Monoclinic NaLiCa2SbP from first principles

This crystal was modelled from NaCaP (F-43m; itself a constructed crystal) by replacing 50% of the P by As in an ordered pattern, then making a 2 + 2 superlattice of Na and Li (100) planes ({110} on the underlying cubic axes), then replacing As by Sb.

How was it computed?
The geometry is from HSE06 (420 eV cutoff) under symmetry constraints. Values from r2SCAN and the machine-learned potential PET-MAD-S 1.6 follow a separate relaxation.

Computing times, on virtual CPUs of a shared AMD EPYC server
Method | k-points | One run
HSE06 | 4×3×2 | 81 s on 2 CPUs
r2SCAN | 6×4×3 | 2.3 min on 1 CPU
HSEsol | 4×3×2 | 74 s on 2 CPUs
PET-MAD-S 1.6 | n/a | under 1 s on 1 CPU
One run is the wall time to compute the 12-atom cell from scratch, at fixed geometry with those k-points, plus any analysis of its bands, orbitals and charges, which differs between methods. Semilocal runs correct the energies, forces and stresses of HSE06 and HSEsol for a coarse k-mesh, and a single run's time leaves them out.

Spin-orbit coupling is left out of the properties listed below, though the crystal holds Sb. The formation energy's elemental references include orthorhombic P. The HSE06 k-mesh is coarse, which can put its gap about 0.05 eV off.

Where are the atoms?
data_NaLiCa2SbP
_symmetry_space_group_name_H-M 'Pm'
_symmetry_Int_Tables_number 6
_cell_length_a 6.97
_cell_length_b 4.905
_cell_length_c 9.765
_cell_angle_alpha 90
_cell_angle_beta 90.23
_cell_angle_gamma 90
loop_
_atom_site_label
_atom_site_fract_x
_atom_site_fract_y
_atom_site_fract_z
Li1 0.9949 0 0.0024
Na1 0.9941 0 0.5021
Li2 0.521 0.5 0.751
Na2 0.4945 0.5 0.2474
Sb1 0.7563 0.5 0.9919
Sb2 0.7415 0.5 0.5084
P1 0.2572 0 0.7533
P2 0.2391 0 0.2433
Ca1 0.4759 0 0.9966
Ca2 0.4685 0 0.5025
Ca3 0.0412 0.5 0.7533
Ca4 0.0159 0.5 0.2479

What is known of its stability?
At 0 K, HSE06 finds no imaginary vibration at the zone centre.

What does the calculation predict?
Method | Band gap (eV) | Formation energy (eV/atom) | Volume per atom (Å³) | Bulk modulus (GPa)
HSE06 | 1.75 | −0.917 | 27.82 | n/a
r2SCAN | 1.52 | −0.989 | 27.80 | n/a
PET-MAD-S 1.6 | n/a | −0.993 | 27.72 | 35

In HSE06 the gap is direct in this ordered cell.